Relaxed structures from a DFT study of a vacancy of O at the 180° domain wall on (010) in polar orthorhombic (Pca21) HfO2

They can include metastable forms and reference structures, such as a clean host or a free molecule. Learned potentials proposed many of the starting structures, and made any amorphous part.

The defect with the wall at one place (Hf112O223), relaxed in r2SCAN+rVV10:
335
Lattice="10.0866 5.2312 0 0 10.4624 0 0.0001 0.0002 35.0619" pbc="T T T"
O 1.302 1.249 0.225
O 1.302 6.48 0.225
O 6.346 6.48 0.225
O 3.824 6.599 0.225
O 8.867 6.599 0.225
O 6.346 11.712 0.225
O 3.824 11.831 0.225
O 8.867 11.831 0.225
Hf 0.08 2.796 1.152
Hf 5.123 2.796 1.152
Hf 2.602 5.052 1.152
Hf 7.645 5.052 1.152
Hf 0.08 8.027 1.152
Hf 5.123 8.028 1.152
Hf 2.602 10.284 1.152
Hf 7.645 10.284 1.152
O 1.951 3.284 2.112
O 4.473 4.565 2.112
O 1.951 8.515 2.112
O 6.995 8.515 2.112
O 4.473 9.796 2.112
O 9.516 9.796 2.112
O 6.995 13.746 2.111
O 9.516 15.027 2.112
O 1.962 5.901 2.882
O 7.006 5.901 2.882
O 4.484 7.178 2.882
O 9.527 7.179 2.882
O 1.962 11.132 2.882
O 7.006 11.132 2.882
O 4.484 12.41 2.882
O 9.527 12.41 2.882
Hf 0.102 0.175 3.84
Hf 2.623 2.442 3.84
Hf 0.102 5.406 3.84
Hf 5.145 5.406 3.84
Hf 2.623 7.673 3.84
Hf 7.667 7.673 3.84
Hf 5.145 10.638 3.84
Hf 7.667 12.904 3.84
O 3.882 3.85 4.795
O 1.361 3.999 4.796
O 6.404 3.999 4.795
O 3.882 9.081 4.795
O 8.926 9.081 4.796
O 1.361 9.23 4.796
O 6.404 9.23 4.796
O 8.926 14.312 4.796
O 1.36 1.385 5.213
O 3.882 6.463 5.213
O 8.925 6.463 5.213
O 1.36 6.617 5.213
O 6.403 6.617 5.213
O 3.882 11.694 5.213
O 8.925 11.694 5.213
O 6.403 11.848 5.213
Hf 0.099 2.788 6.169
Hf 5.142 2.788 6.168
Hf 2.62 5.06 6.168
Hf 7.664 5.06 6.168
Hf 0.099 8.019 6.169
Hf 5.142 8.019 6.168
Hf 2.62 10.291 6.168
Hf 7.664 10.291 6.168
O 1.936 3.302 7.147
O 4.458 4.546 7.147
O 1.937 8.533 7.147
O 6.98 8.533 7.147
O 4.458 9.778 7.147
O 9.501 9.777 7.147
O 6.979 13.764 7.148
O 9.501 15.008 7.148
O 1.938 5.916 7.877
O 6.982 5.917 7.877
O 4.46 7.162 7.877
O 9.504 7.162 7.877
O 1.938 11.148 7.877
O 6.982 11.148 7.877
O 4.46 12.393 7.876
O 9.504 12.393 7.877
Hf 0.102 0.171 8.855
Hf 2.623 2.445 8.854
Hf 0.102 5.402 8.855
Hf 5.145 5.403 8.854
Hf 2.623 7.676 8.855
Hf 7.667 7.676 8.855
Hf 5.145 10.634 8.854
Hf 7.667 12.908 8.855
O 3.885 3.842 9.817
O 1.364 4.004 9.818
O 6.407 4.005 9.818
O 3.885 9.074 9.815
O 8.928 9.074 9.817
O 1.363 9.236 9.817
O 6.407 9.236 9.816
O 8.929 14.305 9.818
O 1.364 1.389 10.225
O 3.885 6.458 10.225
O 8.929 6.458 10.225
O 1.364 6.619 10.226
O 6.407 6.621 10.226
O 3.885 11.689 10.224
O 8.929 11.69 10.226
O 6.407 11.853 10.225
Hf 0.102 2.787 11.187
Hf 5.146 2.787 11.187
Hf 2.625 5.06 11.188
Hf 7.668 5.061 11.188
Hf 0.102 8.017 11.189
Hf 5.145 8.018 11.186
Hf 2.624 10.292 11.186
Hf 7.666 10.293 11.187
O 1.937 3.301 12.168
O 4.462 4.547 12.165
O 1.942 8.53 12.162
O 6.982 8.534 12.165
O 4.461 9.779 12.163
O 9.501 9.776 12.166
O 6.982 13.765 12.168
O 9.506 15.008 12.166
O 1.937 5.913 12.895
O 6.986 5.919 12.895
O 4.461 7.161 12.893
O 9.502 7.16 12.895
O 1.937 11.147 12.895
O 6.981 11.152 12.893
O 4.455 12.394 12.892
O 9.505 12.393 12.899
Hf 0.103 0.173 13.872
Hf 2.619 2.443 13.877
Hf 0.1 5.397 13.875
Hf 5.149 5.401 13.874
Hf 2.623 7.672 13.87
Hf 7.667 7.681 13.871
Hf 5.144 10.638 13.869
Hf 7.667 12.911 13.876
O 3.884 3.845 14.829
O 1.357 3.995 14.837
O 6.41 4.009 14.834
O 3.884 9.076 14.824
O 8.929 9.075 14.833
O 1.363 9.228 14.823
O 6.404 9.236 14.824
O 8.929 14.313 14.834
O 3.885 6.462 15.243
O 1.362 6.613 15.246
O 6.411 6.618 15.244
O 3.887 11.696 15.243
O 6.408 11.849 15.244
O 1.364 1.377 15.25
O 8.937 6.477 15.257
O 8.931 11.688 15.252
Hf 0.092 2.769 16.222
Hf 5.152 2.794 16.203
Hf 2.624 5.054 16.199
Hf 7.679 5.078 16.216
Hf 0.107 8.021 16.195
Hf 5.145 8.019 16.196
Hf 2.631 10.285 16.194
Hf 7.664 10.283 16.198
O 7.015 8.505 17.142
O 1.953 3.281 17.153
O 4.483 4.564 17.159
O 1.963 8.514 17.154
O 9.513 9.741 17.184
O 4.492 9.791 17.153
O 7.015 13.756 17.16
O 9.542 15.048 17.156
O 1.945 5.895 17.924
O 6.992 5.903 17.94
O 4.472 7.18 17.926
O 1.961 11.113 17.93
O 6.992 11.13 17.924
O 4.465 12.413 17.922
O 9.515 12.404 17.918
Hf 0.091 0.19 18.871
Hf 2.574 2.434 18.883
Hf 0.078 5.411 18.892
Hf 5.114 5.412 18.891
Hf 2.599 7.667 18.886
Hf 7.632 7.673 18.881
Hf 5.115 10.65 18.884
Hf 7.644 12.898 18.886
O 1.301 3.874 19.822
O 6.342 3.865 19.809
O 3.816 3.984 19.812
O 1.306 9.094 19.816
O 6.341 9.103 19.809
O 3.822 9.216 19.81
O 8.864 9.216 19.811
O 8.869 14.446 19.808
O 8.895 6.492 20.195
O 1.327 1.364 20.275
O 3.849 6.483 20.267
O 1.328 6.599 20.264
O 6.37 6.599 20.276
O 3.846 11.714 20.264
O 8.894 11.712 20.263
O 6.371 11.832 20.263
Hf 0.027 2.798 21.182
Hf 5.07 2.798 21.188
Hf 2.551 5.053 21.195
Hf 7.597 5.053 21.175
Hf 0.031 8.031 21.191
Hf 5.074 8.03 21.193
Hf 2.553 10.282 21.191
Hf 7.594 10.285 21.189
O 5.73 4.565 22.149
O 8.242 8.512 22.141
O 0.681 9.796 22.149
O 8.245 13.748 22.147
O 3.205 3.287 22.153
O 0.677 4.564 22.15
O 3.206 8.515 22.153
O 5.725 9.797 22.151
O 0.67 1.951 22.916
O 3.192 5.902 22.923
O 8.248 5.911 22.896
O 0.672 7.179 22.919
O 5.712 7.18 22.923
O 3.191 11.133 22.922
O 8.235 11.133 22.918
O 5.712 12.41 22.918
Hf 0.01 0.179 23.874
Hf 2.53 2.443 23.878
Hf 0.009 5.408 23.878
Hf 5.053 5.406 23.876
Hf 2.532 7.674 23.88
Hf 7.574 7.674 23.873
Hf 5.051 10.64 23.878
Hf 7.573 12.906 23.874
O 1.272 3.852 24.833
O 6.315 3.85 24.832
O 3.794 3.999 24.833
O 1.272 9.083 24.832
O 6.316 9.082 24.832
O 3.794 9.23 24.834
O 8.837 9.23 24.829
O 8.836 14.465 24.828
O 6.318 6.463 25.247
O 8.836 6.617 25.243
O 6.316 11.695 25.25
O 8.837 11.85 25.249
O 1.272 1.234 25.25
O 1.273 6.465 25.251
O 3.796 6.617 25.253
O 3.794 11.848 25.252
Hf 0.012 2.789 26.204
Hf 5.056 2.789 26.205
Hf 2.535 5.061 26.206
Hf 7.578 5.06 26.204
Hf 0.012 8.021 26.204
Hf 5.057 8.02 26.204
Hf 2.534 10.292 26.206
Hf 7.578 10.292 26.204
O 3.216 3.301 27.183
O 0.694 4.548 27.181
O 5.738 4.549 27.182
O 3.217 8.533 27.183
O 8.259 8.532 27.18
O 0.694 9.78 27.182
O 5.739 9.78 27.182
O 8.259 13.764 27.181
O 0.695 1.934 27.914
O 3.215 5.916 27.916
O 8.261 5.918 27.913
O 0.694 7.165 27.914
O 5.739 7.164 27.914
O 3.216 11.148 27.916
O 8.26 11.148 27.914
O 5.738 12.396 27.915
Hf 0.014 0.174 28.891
Hf 2.535 2.445 28.892
Hf 0.014 5.405 28.891
Hf 5.057 5.405 28.892
Hf 2.535 7.676 28.892
Hf 7.579 7.676 28.891
Hf 5.057 10.636 28.891
Hf 7.579 12.907 28.891
O 1.274 3.849 29.847
O 6.317 3.848 29.847
O 3.796 4.001 29.847
O 1.274 9.08 29.847
O 6.318 9.08 29.847
O 3.796 9.232 29.847
O 8.839 9.232 29.846
O 8.839 14.464 29.846
O 1.273 1.235 30.265
O 1.273 6.466 30.265
O 6.317 6.466 30.264
O 3.795 6.615 30.265
O 8.838 6.615 30.264
O 6.317 11.697 30.265
O 3.795 11.846 30.265
O 8.838 11.846 30.265
Hf 0.011 2.792 31.219
Hf 5.054 2.792 31.22
Hf 2.532 5.058 31.219
Hf 7.576 5.058 31.219
Hf 0.011 8.023 31.219
Hf 5.054 8.023 31.219
Hf 2.532 10.289 31.219
Hf 7.576 10.289 31.219
O 3.193 3.286 32.178
O 0.672 4.564 32.178
O 5.715 4.564 32.178
O 3.193 8.517 32.178
O 8.237 8.517 32.178
O 0.672 9.795 32.178
O 5.715 9.795 32.178
O 8.237 13.748 32.178
O 0.682 1.95 32.948
O 3.204 5.899 32.948
O 8.247 5.899 32.948
O 0.682 7.181 32.948
O 5.726 7.181 32.948
O 3.204 11.13 32.948
O 8.247 11.13 32.948
O 5.726 12.413 32.948
Hf 0.033 0.181 33.907
Hf 2.554 2.437 33.907
Hf 0.033 5.412 33.907
Hf 5.076 5.412 33.907
Hf 2.554 7.668 33.907
Hf 7.598 7.668 33.907
Hf 5.076 10.643 33.907
Hf 7.597 12.899 33.907
O 3.853 3.865 34.834
O 1.332 3.984 34.835
O 6.375 3.984 34.834
O 3.853 9.096 34.834
O 8.897 9.096 34.834
O 1.332 9.215 34.834
O 6.375 9.215 34.834
O 8.897 14.327 34.834

The defect with the wall at one place (Hf112O223), relaxed in r2SCAN+rVV10:
335
Lattice="10.0866 5.2312 0 0 10.4624 0 0.0001 0.0002 35.0619" pbc="T T T"
O 1.303 1.25 0.225
O 1.302 6.481 0.225
O 6.346 6.481 0.225
O 3.824 6.6 0.225
O 8.867 6.6 0.225
O 6.346 11.712 0.225
O 3.824 11.831 0.225
O 8.867 11.831 0.225
Hf 0.08 2.797 1.152
Hf 5.123 2.797 1.152
Hf 2.602 5.053 1.152
Hf 7.645 5.053 1.152
Hf 0.08 8.028 1.152
Hf 5.123 8.028 1.152
Hf 2.602 10.284 1.152
Hf 7.645 10.284 1.152
O 1.951 3.284 2.112
O 4.473 4.565 2.112
O 1.951 8.515 2.112
O 6.995 8.515 2.112
O 4.473 9.796 2.111
O 9.516 9.796 2.112
O 6.995 13.746 2.111
O 9.516 15.028 2.111
O 1.963 5.901 2.882
O 7.006 5.901 2.882
O 4.484 7.179 2.882
O 9.527 7.179 2.882
O 1.962 11.132 2.882
O 7.006 11.133 2.882
O 4.484 12.41 2.882
O 9.527 12.41 2.882
Hf 0.102 0.176 3.839
Hf 2.624 2.442 3.84
Hf 0.102 5.407 3.84
Hf 5.145 5.407 3.84
Hf 2.624 7.673 3.84
Hf 7.667 7.673 3.84
Hf 5.146 10.638 3.84
Hf 7.667 12.905 3.84
O 3.883 3.85 4.796
O 1.361 3.999 4.796
O 6.404 3.999 4.796
O 3.883 9.081 4.795
O 8.926 9.081 4.796
O 1.361 9.23 4.796
O 6.404 9.23 4.796
O 8.926 14.312 4.796
O 1.36 1.386 5.213
O 3.882 6.463 5.213
O 8.925 6.463 5.213
O 1.36 6.617 5.213
O 6.404 6.617 5.213
O 3.882 11.694 5.212
O 8.925 11.694 5.213
O 6.404 11.848 5.213
Hf 0.099 2.788 6.169
Hf 5.142 2.788 6.168
Hf 2.62 5.06 6.168
Hf 7.664 5.06 6.169
Hf 0.099 8.019 6.169
Hf 5.142 8.019 6.168
Hf 2.621 10.292 6.168
Hf 7.664 10.291 6.169
O 1.936 3.303 7.148
O 4.458 4.546 7.148
O 1.936 8.533 7.148
O 6.979 8.533 7.148
O 4.458 9.778 7.147
O 9.501 9.777 7.148
O 6.979 13.765 7.148
O 9.5 15.008 7.149
O 1.938 5.917 7.877
O 6.982 5.917 7.877
O 4.46 7.162 7.877
O 9.503 7.162 7.877
O 1.938 11.148 7.877
O 6.982 11.149 7.877
O 4.46 12.393 7.876
O 9.504 12.393 7.877
Hf 0.102 0.171 8.855
Hf 2.624 2.445 8.854
Hf 0.102 5.403 8.855
Hf 5.146 5.403 8.854
Hf 2.623 7.676 8.855
Hf 7.667 7.677 8.855
Hf 5.146 10.634 8.854
Hf 7.668 12.909 8.855
O 3.886 3.842 9.818
O 1.364 4.005 9.819
O 6.408 4.006 9.819
O 3.885 9.074 9.816
O 8.929 9.074 9.818
O 1.363 9.236 9.818
O 6.407 9.237 9.817
O 8.929 14.304 9.819
O 1.364 1.39 10.225
O 3.885 6.458 10.224
O 8.929 6.458 10.226
O 1.364 6.62 10.226
O 6.408 6.622 10.226
O 3.886 11.689 10.224
O 8.929 11.689 10.226
O 6.407 11.854 10.224
Hf 0.102 2.787 11.188
Hf 5.146 2.787 11.188
Hf 2.625 5.061 11.188
Hf 7.668 5.061 11.188
Hf 0.102 8.016 11.19
Hf 5.145 8.018 11.187
Hf 2.624 10.292 11.187
Hf 7.666 10.294 11.187
O 1.934 3.304 12.171
O 4.46 4.546 12.168
O 1.939 8.532 12.165
O 6.979 8.535 12.168
O 4.458 9.777 12.165
O 9.497 9.774 12.171
O 6.979 13.767 12.171
O 9.503 15.006 12.169
O 1.936 5.915 12.894
O 6.986 5.92 12.895
O 4.46 7.16 12.892
O 9.501 7.159 12.894
O 1.936 11.149 12.894
O 6.98 11.154 12.892
O 4.454 12.393 12.89
O 9.504 12.392 12.898
Hf 0.105 0.172 13.873
Hf 2.621 2.445 13.877
Hf 0.102 5.396 13.876
Hf 5.151 5.4 13.874
Hf 2.625 7.673 13.87
Hf 7.669 7.682 13.871
Hf 5.146 10.638 13.869
Hf 7.67 12.912 13.877
O 3.886 3.84 14.835
O 1.359 4.001 14.844
O 6.412 4.014 14.84
O 3.886 9.072 14.831
O 8.932 9.068 14.844
O 1.366 9.233 14.83
O 6.406 9.241 14.83
O 8.932 14.308 14.842
O 1.366 1.385 15.248
O 3.887 6.455 15.24
O 1.364 6.621 15.243
O 6.412 6.625 15.241
O 3.889 11.689 15.24
O 8.932 11.681 15.248
O 6.409 11.855 15.241
O 8.94 6.47 15.257
Hf 0.09 2.764 16.229
Hf 5.151 2.79 16.208
Hf 2.623 5.057 16.203
Hf 7.676 5.082 16.22
Hf 0.106 8.017 16.2
Hf 5.143 8.015 16.201
Hf 2.63 10.29 16.198
Hf 7.662 10.286 16.202
O 1.927 3.297 17.178
O 4.458 4.548 17.183
O 1.936 8.532 17.18
O 6.986 8.521 17.166
O 9.485 9.724 17.21
O 4.466 9.775 17.177
O 6.99 13.772 17.183
O 9.516 15.037 17.181
O 1.927 5.913 17.907
O 6.972 5.921 17.921
O 4.452 7.16 17.909
O 1.944 11.137 17.911
O 6.975 11.148 17.906
O 4.449 12.395 17.907
O 9.498 12.386 17.901
Hf 0.113 0.175 18.877
Hf 2.594 2.442 18.888
Hf 0.095 5.402 18.893
Hf 5.132 5.404 18.895
Hf 2.617 7.675 18.888
Hf 7.656 7.676 18.879
Hf 5.133 10.641 18.888
Hf 7.66 12.905 18.889
O 3.871 3.847 19.841
O 6.398 4.001 19.84
O 3.878 9.08 19.84
O 8.92 9.074 19.841
O 1.361 9.23 19.844
O 6.396 9.24 19.842
O 8.922 14.303 19.841
O 1.356 4.007 19.85
O 8.925 6.465 20.188
O 1.361 1.373 20.277
O 3.876 6.468 20.262
O 1.356 6.614 20.26
O 6.401 6.61 20.272
O 3.876 11.699 20.261
O 8.922 11.693 20.258
O 6.399 11.848 20.259
Hf 0.099 2.793 21.201
Hf 5.138 2.792 21.211
Hf 2.621 5.058 21.22
Hf 7.667 5.059 21.203
Hf 0.098 8.024 21.213
Hf 5.143 8.025 21.214
Hf 2.622 10.287 21.218
Hf 7.661 10.288 21.214
O 1.955 3.286 22.174
O 4.479 4.563 22.173
O 1.957 8.517 22.176
O 7.002 8.518 22.171
O 4.482 9.795 22.174
O 9.525 9.794 22.17
O 7.004 13.754 22.168
O 9.528 15.034 22.161
O 1.949 5.9 22.946
O 6.994 5.897 22.94
O 4.471 7.182 22.942
O 9.504 7.173 22.92
O 1.953 11.129 22.949
O 6.992 11.132 22.941
O 4.472 12.414 22.943
O 9.513 12.414 22.941
Hf 0.079 0.182 23.896
Hf 2.6 2.439 23.901
Hf 0.077 5.412 23.899
Hf 5.123 5.413 23.899
Hf 2.6 7.669 23.903
Hf 7.642 7.666 23.897
Hf 5.121 10.645 23.902
Hf 7.642 12.901 23.897
O 1.3 3.866 24.828
O 6.345 3.866 24.827
O 3.823 3.985 24.828
O 1.3 9.097 24.828
O 6.344 9.097 24.826
O 3.822 9.216 24.828
O 8.866 9.214 24.824
O 8.866 14.448 24.824
O 1.328 1.371 25.28
O 3.853 6.481 25.282
O 8.897 6.482 25.274
O 1.329 6.601 25.282
O 6.374 6.6 25.28
O 3.851 11.713 25.283
O 8.894 11.712 25.279
O 6.373 11.832 25.28
Hf 0.031 2.798 26.207
Hf 5.075 2.798 26.207
Hf 2.553 5.053 26.207
Hf 7.597 5.053 26.205
Hf 0.03 8.028 26.207
Hf 5.075 8.029 26.207
Hf 2.551 10.285 26.207
Hf 7.596 10.284 26.205
O 3.201 3.284 27.165
O 0.679 4.568 27.165
O 5.724 4.568 27.164
O 3.201 8.515 27.165
O 8.244 8.514 27.163
O 0.678 9.799 27.164
O 5.723 9.799 27.164
O 8.243 13.746 27.163
O 0.671 1.95 27.938
O 3.192 5.901 27.938
O 8.237 5.902 27.936
O 0.67 7.181 27.938
O 5.714 7.181 27.938
O 3.191 11.132 27.939
O 8.235 11.132 27.937
O 5.713 12.412 27.938
Hf 0.013 0.178 28.895
Hf 2.535 2.442 28.895
Hf 0.013 5.409 28.895
Hf 5.056 5.409 28.895
Hf 2.534 7.673 28.895
Hf 7.578 7.673 28.894
Hf 5.056 10.64 28.895
Hf 7.578 12.904 28.894
O 1.276 3.856 29.843
O 6.32 3.855 29.843
O 3.798 3.995 29.843
O 1.276 9.087 29.843
O 6.32 9.087 29.843
O 3.798 9.226 29.843
O 8.841 9.226 29.843
O 8.841 14.457 29.842
O 1.276 1.24 30.271
O 1.276 6.471 30.271
O 6.32 6.471 30.27
O 3.798 6.611 30.271
O 8.841 6.611 30.27
O 6.32 11.702 30.27
O 3.798 11.842 30.271
O 8.841 11.842 30.27
Hf 0.013 2.793 31.219
Hf 5.057 2.793 31.219
Hf 2.535 5.057 31.219
Hf 7.578 5.057 31.219
Hf 0.013 8.024 31.219
Hf 5.057 8.024 31.219
Hf 2.535 10.289 31.219
Hf 7.578 10.289 31.219
O 3.193 3.286 32.176
O 0.671 4.565 32.176
O 5.715 4.565 32.176
O 3.193 8.517 32.176
O 8.236 8.517 32.176
O 0.671 9.796 32.176
O 5.715 9.796 32.176
O 8.236 13.748 32.176
O 3.202 5.898 32.95
O 8.245 5.898 32.95
O 0.68 7.183 32.95
O 5.724 7.183 32.95
O 8.245 11.129 32.95
O 5.724 12.414 32.95
O 0.68 1.952 32.95
O 3.202 11.129 32.95
Hf 0.033 0.182 33.907
Hf 2.554 2.437 33.907
Hf 0.033 5.413 33.907
Hf 5.076 5.413 33.907
Hf 2.554 7.668 33.907
Hf 7.598 7.668 33.907
Hf 5.076 10.644 33.907
Hf 7.597 12.899 33.907
O 3.854 3.865 34.834
O 1.332 3.985 34.834
O 6.375 3.985 34.834
O 3.854 9.096 34.834
O 8.897 9.096 34.834
O 1.332 9.216 34.834
O 6.375 9.216 34.834
O 8.897 14.327 34.834
